Relaxed point defects in Zn2Sn2SbP3 (C2)

Each is one defect in a periodic cell, named by the atoms that it adds and removes. Nearby atoms may have rearranged, and its site needn't be the most stable one. Unless it was free, the lattice is the bulk crystal's, which may come from another functional.

One interstitial Al atom (AlP18Sb6Sn12Zn12, charge +3), loosely relaxed in r2SCAN+rVV10:
49
Lattice="3.886 -8.6753 5.1862 3.886 8.6753 5.1862 -5.1873 0 10.375" pbc="T T T"
P 1.18 -4.202 3.986
P 1.264 1.511 4.046
Zn -0.459 -0.036 4.487
Sb 3.892 -7.274 5.22
Sb 3.844 -1.58 5.199
Zn 1.738 -2.915 5.911
Zn 1.786 2.866 5.926
P 0.022 -1.351 6.409
Sn 4.517 0.188 7.193
Sn 4.512 5.98 7.193
Sn 4.452 -5.581 7.399
P 2.546 -4.042 7.818
P 2.583 1.685 7.797
P 2.607 7.486 7.791
Sn 0.634 -5.579 8.353
Sn 0.737 0.091 8.362
Sn 0.662 5.991 8.368
P -1.328 1.583 9.129
P -1.342 -4.241 9.212
P 5.147 -1.301 9.154
Zn 3.426 -2.854 9.658
Zn -3.029 -0.072 9.672
Zn 3.384 2.859 9.67
Sb 1.274 -7.408 10.302
Sb 1.304 4.253 10.389
Sb 1.301 -1.583 10.459
Zn -0.852 -2.878 11.092
Zn 5.568 -0.09 11.141
Zn -0.733 2.882 11.16
P 4.017 -4.174 11.55
P -2.554 -1.332 11.623
P 3.946 1.571 11.575
Sn 2.07 -5.61 12.185
Sn 1.966 0.206 12.423
Sn 1.947 5.965 12.446
P 0.018 1.674 12.998
P 0.018 7.502 12.968
P 0.063 -4.221 13.053
Sn -2.113 -5.595 13.477
Sn -1.927 0.193 13.559
Sn -1.9 6.052 13.628
P 2.578 -1.321 14.371
Zn 0.821 2.894 14.843
Al 0.724 -5.629 14.911
Zn 0.822 -2.785 14.891
Sb -1.298 4.199 15.562
Zn 3.047 -0.009 16.303
P 1.31 1.529 16.735
P 1.304 -4.283 16.851

One interstitial Al atom (AlP18Sb6Sn12Zn12, charge -1), loosely relaxed in r2SCAN+rVV10:
49
Lattice="3.886 -8.6753 5.1862 3.886 8.6753 5.1862 -5.1873 0 10.375" pbc="T T T"
P 1.331 -4.303 3.877
P 1.173 1.434 4.008
Zn -0.465 -0.219 4.517
Sb 3.841 4.19 5.128
Sb 3.567 -7.575 5.178
Sb 3.865 -1.605 5.21
Zn 1.805 -3.118 5.867
Zn 1.767 2.805 5.898
P 0.16 -1.541 6.357
Sn 4.298 -5.836 7.218
Sn 4.543 0.143 7.224
Sn 4.532 5.924 7.162
P 2.634 1.603 7.74
P 2.484 -4.24 7.812
P 2.579 7.416 7.755
Sn 0.407 0.323 8.168
Sn 0.562 -5.693 8.409
Sn 0.663 5.913 8.358
P 5.005 -1.47 9.14
P -1.376 -4.286 9.25
Zn 3.561 2.795 9.517
P -1.91 2.012 9.573
Zn 3.273 -3.011 9.668
Zn -3.165 0.042 9.786
Sb 1.214 -1.506 10.217
Sb 1.549 4.185 10.338
Sb 1.398 -7.372 10.45
Zn 5.387 -0.198 11.1
Zn -0.793 -2.889 11.15
Zn -0.547 2.996 11.202
P -1.616 5.187 11.302
P 3.886 1.561 11.541
P 3.934 -4.286 11.595
P -2.558 -1.359 11.592
Sn 1.894 0.223 12.234
Sn 2.014 5.932 12.438
Sn 1.955 -5.584 12.489
P -0.033 1.648 13.026
P 0.003 -4.084 13.114
P 0.141 7.538 13.06
Sn -1.938 -5.725 13.508
Sn -1.999 0.151 13.557
Sn -1.901 6.097 13.584
P 2.701 -1.13 14.206
Zn 0.924 -2.481 14.729
Zn 0.794 2.83 14.892
Al 0.687 -4.96 15.698
Zn 3.183 -0.037 16.311
P 1.386 1.449 16.733

One interstitial Al atom (AlP18Sb6Sn12Zn12, charge -3), loosely relaxed in r2SCAN+rVV10:
49
Lattice="3.886 -8.6753 5.1862 3.886 8.6753 5.1862 -5.1873 0 10.375" pbc="T T T"
Sn 0.815 -2.479 2.084
P 1.286 -4.139 3.964
P 1.304 1.55 4.03
Zn -0.464 0.011 4.437
Sb 3.776 -7.447 5.157
Sb 3.743 -1.519 5.222
Sb 3.946 4.398 5.329
Zn 1.703 -2.926 5.94
Zn 1.842 2.927 5.894
P 0.042 -1.329 6.353
Sn 4.429 -5.738 7.244
Sn 4.582 0.194 7.236
P 2.649 1.719 7.749
P 2.619 -4.063 7.79
P 2.666 7.509 7.754
Sn 0.633 -5.538 8.248
Sn 0.769 0.135 8.307
P -1.151 1.578 9.037
P -1.319 -4.133 9.106
P 5.098 -1.323 9.223
Zn 3.368 3.041 9.577
Zn 3.398 -2.936 9.688
Zn -2.903 0.227 9.819
Sb 1.218 4.506 10.204
Sb 1.188 -7.39 10.265
Sb 1.465 -1.373 10.505
Zn -0.66 -2.792 10.942
Zn -0.616 2.74 10.999
Zn 5.517 0.037 11.132
P 3.901 1.746 11.437
Al -1.387 5.278 11.356
P 3.954 -4.278 11.547
P -2.335 -1.224 11.575
Sn 1.972 -5.636 12.273
Sn 1.902 6.103 12.389
P -0.032 -4.126 12.771
Sn 2.212 0.24 12.759
P 0.061 1.793 12.967
P 0.147 7.715 13.208
Sn 4.187 -2.278 13.336
Sn -1.837 0.286 13.544
Sn -1.958 -5.568 13.553
Sn -1.819 6.19 13.718
Zn 0.438 -3.06 14.774
Zn 0.781 3.045 14.829
P 2.259 -1.633 15.117
P 1 -5.075 16.013
Zn 2.988 0.059 16.532
P 1.287 1.659 16.768

One interstitial Al atom (AlP18Sb6Sn12Zn12, charge -2, atomic moments summing to 0.5 μB), loosely relaxed in r2SCAN+rVV10:
49
Lattice="3.886 -8.6753 5.1862 3.886 8.6753 5.1862 -5.1873 0 10.375" pbc="T T T"
P 1.276 -4.118 3.942
P 1.272 1.544 4.033
Zn -0.499 0.017 4.469
Sb 3.78 -7.418 5.156
Sb 3.805 -1.528 5.244
Sb 3.916 4.389 5.264
Zn 1.741 -2.923 5.925
Zn 1.812 2.951 5.88
P 0.063 -1.336 6.347
Sn 4.423 -5.721 7.248
Sn 4.574 0.219 7.235
Sn 4.622 6.174 7.229
P 2.638 1.744 7.73
P 2.621 -4.045 7.805
P 2.582 7.538 7.763
Sn 0.637 -5.52 8.25
Sn 0.769 0.151 8.294
Sn 0.472 6.168 8.296
P -1.16 1.581 9.025
P -1.321 -4.135 9.129
P 5.09 -1.298 9.213
Zn 3.43 3.013 9.549
Zn 3.369 -2.872 9.693
Zn -2.92 0.239 9.804
Sb 1.203 -7.339 10.281
Sb 1.259 4.379 10.358
Sb 1.421 -1.353 10.507
Zn -0.712 -2.763 10.959
Zn -0.674 2.653 11.037
Zn 5.522 0.062 11.104
Al -1.343 5.266 11.325
P 3.912 1.753 11.436
P 3.934 -4.227 11.554
P -2.41 -1.21 11.587
Sn 1.946 -5.595 12.3
Sn 1.93 6.124 12.433
Sn 2.214 0.256 12.727
P -0.058 -4.102 12.775
P 0.055 1.738 12.998
P 0.144 7.725 13.191
Sn -1.969 -5.565 13.536
Sn -1.867 0.262 13.573
Sn -1.84 6.212 13.673
Zn 0.495 -3.054 14.753
Zn 0.786 3.027 14.834
P 2.381 -1.66 14.988
P 1.005 -5.066 16.015
Zn 3.034 0.054 16.482
P 1.303 1.637 16.752

One interstitial Al atom (AlP18Sb6Sn12Zn12, atomic moments summing to 0.5 μB), relaxed in r2SCAN+rVV10:
49
Lattice="3.886 -8.6753 5.1862 3.886 8.6753 5.1862 -5.1873 0 10.375" pbc="T T T"
P 1.294 1.593 3.936
P 1.283 -4.228 3.977
Zn -0.429 0.056 4.393
Sb 3.795 4.389 5.064
Zn 1.756 2.932 5.848
Zn 2.006 -2.961 5.852
P 0.519 -1.156 6.201
Sn 4.6 -5.613 7.146
Sn -1.48 -2.347 7.13
Sn 4.528 5.979 7.21
Sn 4.44 0.251 7.289
P 2.594 -4.17 7.777
P 2.593 1.863 7.778
P 2.595 7.474 7.779
Sn 0.733 0.274 8.29
Sn 0.658 5.98 8.345
Sn 0.595 -5.614 8.417
P -1.377 1.463 9.088
P 4.665 -1.181 9.374
Zn -3.095 -0.146 9.571
Zn 3.168 -2.968 9.712
Zn 3.435 2.921 9.712
Sb 1.285 -7.416 10.407
Sb 1.105 -1.525 10.365
Sb 1.377 4.347 10.464
Zn -0.783 2.786 10.94
Zn -0.952 -2.956 11.082
Zn 5.607 0.044 11.165
P 3.892 -4.229 11.586
P -2.583 -1.336 11.594
P 3.898 1.59 11.627
P -2.452 4.471 11.662
Sn 1.922 -5.617 12.382
Sn 1.926 0.179 12.39
P 0.062 7.184 12.948
P -0.008 -4.099 12.957
P 0.004 1.744 12.972
Al 0.013 4.615 12.97
Sn -1.923 0.178 13.547
Sn -1.932 -5.616 13.553
P 2.569 -1.348 14.337
P 2.449 4.475 14.264
Zn 0.938 -2.977 14.839
Zn 0.772 2.781 15.015
Sb -1.296 -7.411 15.531
Sb -1.109 -1.533 15.571
Zn 3.09 -0.164 16.36
P 1.362 1.442 16.865
Sn 1.517 -2.27 18.732

One interstitial B atom (BP18Sb6Sn12Zn12, charge +3), loosely relaxed in r2SCAN+rVV10:
49
Lattice="3.886 -8.6753 5.1862 3.886 8.6753 5.1862 -5.1873 0 10.375" pbc="T T T"
P 1.255 1.455 4.062
Zn -0.512 -0.05 4.55
Sb 3.829 -7.435 5.183
Sb 3.835 -1.73 5.208
Sb 3.8 4.186 5.155
Zn 1.617 -3.069 5.955
Zn 1.729 2.815 5.958
P -0.007 -1.404 6.426
Sn 4.524 6.005 7.115
Sn 4.399 -5.775 7.292
Sn 4.503 0.101 7.258
P 2.558 -4.141 7.826
P 2.539 1.582 7.786
P 2.652 7.532 7.786
Sn 0.739 6.012 8.331
Sn 0.587 -5.617 8.414
Sn 0.591 0.082 8.404
P 5.036 4.496 9.102
P 5.077 -1.361 9.228
P -1.387 1.485 9.215
P -1.353 -4.235 9.321
Zn -3.116 -0.089 9.623
Zn 3.32 2.925 9.558
Zn 3.393 -2.97 9.688
Sb 1.196 4.226 10.395
Sb 1.339 -7.233 10.526
Sb 1.296 -1.627 10.464
Zn 5.552 -0.032 11.146
Zn -0.962 2.879 11.065
Zn -0.808 -2.945 11.333
P -2.527 -1.355 11.544
P 3.987 1.725 11.468
P 3.95 -4.218 11.633
Sn 1.968 0.41 12.185
Sn 1.906 5.891 12.482
Sn 1.983 -5.527 12.566
P -0.05 1.748 12.957
P -0.08 7.387 12.966
P -0.069 -4.137 13.362
Sn -1.931 0.133 13.502
Sn -2.077 5.921 13.485
Sn -2.158 -5.708 13.579
P 3.076 -0.736 14.162
Zn 1.331 -1.979 14.568
Zn 0.774 2.886 14.855
B 0.102 -3.465 15.161
Zn 3.119 0.133 16.443
P 1.065 -4.267 16.639
P 1.246 1.515 16.741

One interstitial B atom (BP18Sb6Sn12Zn12, charge +1), loosely relaxed in r2SCAN+rVV10:
49
Lattice="3.886 -8.6753 5.1862 3.886 8.6753 5.1862 -5.1873 0 10.375" pbc="T T T"
P 1.258 1.427 4.088
Zn -0.521 -0.065 4.555
Sb 3.833 -7.41 5.193
Sb 3.805 -1.772 5.204
Sb 3.785 4.2 5.161
Zn 1.622 -3.024 5.941
Zn 1.714 2.828 5.961
P -0.059 -1.434 6.444
Sn 4.539 5.992 7.14
Sn 4.493 0.071 7.21
Sn 4.391 -5.767 7.332
P 2.523 -4.151 7.835
P 2.538 1.566 7.774
P 2.669 7.529 7.767
Sn 0.774 6.026 8.317
Sn 0.569 -5.615 8.405
Sn 0.576 0.095 8.38
P 5.036 4.453 9.112
P 5.068 -1.388 9.199
P -1.389 1.489 9.187
P -1.381 -4.256 9.314
Zn -3.127 -0.061 9.637
Zn 3.303 2.918 9.563
Zn 3.361 -2.947 9.687
Sb 1.155 4.222 10.382
Sb 1.339 -7.22 10.521
Sb 1.269 -1.602 10.456
Zn 5.596 -0.015 11.091
Zn -1.007 2.897 11.062
Zn -0.804 -2.93 11.315
P 3.963 1.698 11.473
P 3.927 -4.21 11.643
P -2.537 -1.354 11.557
Sn 1.939 0.412 12.209
Sn 1.867 5.883 12.487
Sn 1.947 -5.497 12.556
P -0.082 1.74 12.955
P -0.097 7.382 12.982
P -0.097 -4.132 13.318
Sn -1.922 0.106 13.543
Sn -2.092 5.905 13.462
Sn -2.095 -5.677 13.568
P 3.203 -0.636 14.139
Zn 1.648 -2.083 14.663
Zn 0.74 2.868 14.87
B 0.23 -3.377 15.11
Zn 3.125 0.149 16.463
P 1.006 -4.311 16.664
P 1.237 1.506 16.77

One interstitial B atom (BP18Sb6Sn12Zn12, charge -1), loosely relaxed in r2SCAN+rVV10:
49
Lattice="3.886 -8.6753 5.1862 3.886 8.6753 5.1862 -5.1873 0 10.375" pbc="T T T"
P 1.29 -4.202 3.919
P 1.174 1.478 4.041
Zn -0.491 -0.125 4.571
Sb 3.796 -7.463 5.084
Zn 1.955 -2.915 5.821
Zn 1.781 2.968 5.808
P 0.296 -1.357 6.427
Sn 4.531 6.006 7.15
Sn 4.348 -5.802 7.239
Sn 4.423 0.235 7.176
P 2.558 1.801 7.728
P 2.576 -4.102 7.765
P 2.572 7.467 7.795
Sn 0.714 -5.653 8.393
Sn 0.703 0.227 8.426
Sn 0.779 5.829 8.437
P 4.935 -1.297 9.139
P -1.273 -4.24 9.213
P -1.311 1.596 9.184
Zn -3.043 -0.009 9.634
Zn 3.517 2.85 9.633
Zn 3.265 -2.895 9.682
Sb 1.172 -7.549 10.438
Sb 1.419 4.111 10.477
Sb 1.326 -1.401 10.599
Zn -0.792 -2.837 11.081
Zn 5.547 -0.054 11.09
Zn -0.874 2.955 11.063
P 3.883 -4.23 11.581
P -2.551 -1.299 11.566
P 3.929 1.583 11.584
Sn 1.923 -5.676 12.366
Sn 2.229 5.94 12.401
P 0.678 7.87 12.634
Sn 1.997 0.334 12.773
P 0.007 -4.126 12.916
P -0.087 1.813 12.913
Sn -1.951 -5.609 13.474
Sn -1.955 0.262 13.508
Zn 0.66 3.101 14.743
Zn 0.731 -3.186 14.92
P 2.791 -2.062 15.219
Sb -1.412 4.502 15.339
Sb -1.177 -1.515 15.461
Zn 2.549 0.272 15.537
P 1.106 1.711 16.664
P 1.085 -4.48 16.825
B 3.099 -1.594 16.984
Sn 1.635 -2.557 18.403

One interstitial B atom (BP18Sb6Sn12Zn12, charge -3), loosely relaxed in r2SCAN+rVV10:
49
Lattice="3.886 -8.6753 5.1862 3.886 8.6753 5.1862 -5.1873 0 10.375" pbc="T T T"
P 1.336 -4.179 3.927
P 1.165 1.565 3.968
Zn -0.531 0.016 4.475
Sb 3.778 4.261 5.198
Sb 3.954 -7.186 5.282
Zn 1.803 -2.938 5.929
Zn 1.691 2.855 5.873
P -0.012 -1.425 6.302
Sn 4.492 0.086 7.244
Sn 4.545 6.014 7.165
Sn 4.446 -5.397 7.397
P 2.552 1.645 7.72
P 2.596 7.503 7.769
P 2.342 -4.073 7.919
Sn 0.611 0.111 8.224
Sn 0.641 6.013 8.295
Sn 0.443 -5.535 8.438
P -1.365 1.432 9.046
P 4.969 -1.108 9.438
Zn 3.522 2.942 9.514
Zn -3.155 -0.052 9.614
Zn 3.295 -2.799 9.704
Sb 1.387 4.172 10.21
Sb 1.178 -7.377 10.367
Sb 1.173 -1.479 10.387
Zn -0.752 2.684 10.94
Zn -0.983 -2.841 10.992
P -1.78 4.697 11.006
Zn 5.688 0.217 11.215
P 3.884 -4.209 11.548
P -2.593 -1.248 11.611
P 3.909 1.741 11.555
Sn 1.914 0.369 12.293
Sn 1.754 5.942 12.304
Sn 1.93 -5.619 12.351
P -0.049 -4.123 12.746
P -0.125 1.655 12.944
P -0.203 7.419 12.992
Sn -1.931 -5.607 13.506
Sn -2.291 6.054 13.667
Sn -1.959 0.002 13.863
P 2.593 -1.164 14.176
P 2.316 4.494 14.324
Zn 1.113 -2.947 14.376
Zn 0.648 2.877 14.799
Sb -0.859 -2.201 16.012
Zn 2.942 -0.045 16.296
P 1.228 1.554 16.746
B 0.514 -3.66 17.19

One interstitial B atom (BP18Sb6Sn12Zn12, charge -2, atomic moments summing to 0.5 μB), loosely relaxed in r2SCAN+rVV10:
49
Lattice="3.886 -8.6753 5.1862 3.886 8.6753 5.1862 -5.1873 0 10.375" pbc="T T T"
P 1.28 -4.19 3.923
P 1.203 1.452 4.02
Zn -0.486 -0.139 4.525
Zn 1.934 -2.908 5.815
Zn 1.78 2.896 5.824
P 0.27 -1.361 6.405
Sn 4.545 6.015 7.149
Sn 4.36 -5.817 7.231
Sn 4.443 0.215 7.198
P 2.568 -4.126 7.726
P 2.559 1.758 7.74
P 2.609 7.485 7.745
Sn 0.552 6.064 8.288
Sn 0.72 -5.691 8.391
Sn 0.694 0.202 8.412
P -1.27 -4.257 9.183
P 4.921 -1.327 9.159
P -1.275 1.619 9.192
Zn 3.441 2.905 9.631
Zn 3.245 -2.951 9.653
Zn -2.982 0.022 9.662
Sb 1.348 4.271 10.31
Sb 1.173 -7.597 10.48
Sb 1.328 -1.424 10.567
Zn -0.764 -2.872 11.06
Zn 5.556 -0.018 11.062
Zn -0.809 2.99 11.072
P 3.889 -4.303 11.508
P 3.915 1.609 11.544
P -2.512 -1.325 11.552
Sn 1.941 -5.686 12.354
Sn 2.201 5.928 12.367
P 0.687 7.883 12.681
Sn 2.078 0.249 12.767
P 0.044 -4.111 12.935
P -0.025 1.769 12.877
Sn -1.939 -5.573 13.496
Sn -1.918 0.247 13.48
Zn 0.674 3.078 14.695
Zn 0.739 -3.163 14.967
Sb -1.363 -7.464 15.435
P 2.712 -1.951 15.371
Sb -1.402 4.419 15.412
Sb -1.193 -1.512 15.472
Zn 2.533 0.333 15.65
P 1.073 1.765 16.695
P 1.103 -4.493 16.851
B 3.056 -1.599 17.146
Sn 1.639 -2.635 18.519

One interstitial B atom (BP18Sb6Sn12Zn12, atomic moments summing to 0.5 μB), loosely relaxed in r2SCAN+rVV10:
49
Lattice="3.886 -8.6753 5.1862 3.886 8.6753 5.1862 -5.1873 0 10.375" pbc="T T T"
P 1.265 1.421 4.103
Zn -0.506 -0.072 4.568
Sb 3.739 4.315 5.028
Sb 3.793 -7.457 5.171
Sb 3.885 -1.814 5.218
Zn 1.67 -3.031 5.908
Zn 1.757 2.868 5.937
P -0.006 -1.441 6.437
Sn 4.521 5.988 7.101
Sn 4.356 -5.837 7.315
Sn 4.475 0.056 7.259
P 2.531 -4.159 7.827
P 2.543 1.617 7.775
P 2.666 7.528 7.784
Sn 0.771 6.025 8.334
Sn 0.557 -5.584 8.417
Sn 0.609 0.108 8.362
P 5.032 4.453 9.09
P -1.335 1.509 9.168
P -1.397 -4.234 9.325
P 5.036 -1.369 9.268
Zn 3.28 2.948 9.59
Zn 3.349 -2.943 9.685
Zn -3.068 -0.01 9.69
Sb 1.159 4.259 10.433
Sb 1.351 -7.216 10.5
Sb 1.263 -1.584 10.454
Zn 5.553 -0.01 11.131
Zn -0.974 2.854 11.064
Zn -0.815 -2.912 11.298
P 3.947 1.721 11.502
P 3.934 -4.198 11.641
P -2.537 -1.336 11.59
Sn 1.948 0.397 12.243
Sn 1.959 -5.495 12.541
Sn 1.894 5.95 12.521
P -0.075 1.73 12.972
P -0.007 7.461 13.046
P -0.12 -4.17 13.26
Sn -2.117 -5.706 13.546
Sn -1.905 0.091 13.589
P 3.148 -0.696 14.188
Zn 1.618 -2.164 14.755
Zn 0.691 2.904 14.894
B 0.215 -3.53 15.064
Zn 3.149 0.161 16.492
P 0.964 -4.488 16.573
P 1.216 1.482 16.754
Sn 1.742 -2.637 18.438

One interstitial B atom (BP18Sb6Sn12Zn12, charge +2, atomic moments summing to 0.6 μB), loosely relaxed in r2SCAN+rVV10:
49
Lattice="3.886 -8.6753 5.1862 3.886 8.6753 5.1862 -5.1873 0 10.375" pbc="T T T"
P 1.256 1.44 4.075
Zn -0.513 -0.062 4.554
Sb 3.826 -7.42 5.19
Sb 3.808 -1.752 5.201
Sb 3.788 4.191 5.155
Zn 1.618 -3.044 5.943
Zn 1.718 2.819 5.96
P -0.037 -1.423 6.437
Sn 4.54 5.998 7.122
Sn 4.491 0.083 7.227
Sn 4.39 -5.772 7.316
P 2.535 -4.145 7.83
P 2.534 1.574 7.78
P 2.672 7.532 7.772
Sn 0.764 6.026 8.318
Sn 0.576 -5.621 8.41
Sn 0.577 0.089 8.392
P 5.036 4.472 9.103
P 5.07 -1.369 9.212
P -1.394 1.492 9.198
P -1.372 -4.25 9.318
Zn -3.125 -0.075 9.628
Zn 3.309 2.922 9.559
Zn 3.379 -2.957 9.684
Sb 1.171 4.224 10.384
Sb 1.342 -7.228 10.523
Sb 1.28 -1.617 10.455
Zn 5.568 -0.026 11.12
Zn -0.991 2.892 11.062
Zn -0.805 -2.945 11.321
P -2.524 -1.353 11.544
P 3.967 1.711 11.469
P 3.94 -4.209 11.635
Sn 1.946 0.403 12.198
Sn 1.882 5.885 12.486
Sn 1.963 -5.506 12.555
P -0.069 1.744 12.954
P -0.093 7.382 12.975
P -0.085 -4.132 13.331
Sn -1.926 0.116 13.524
Sn -2.092 5.912 13.469
Sn -2.117 -5.687 13.573
P 3.161 -0.671 14.149
Zn 1.557 -2.046 14.698
Zn 0.752 2.87 14.865
B 0.174 -3.403 15.124
Zn 3.126 0.148 16.461
P 1.025 -4.293 16.648
P 1.238 1.51 16.759
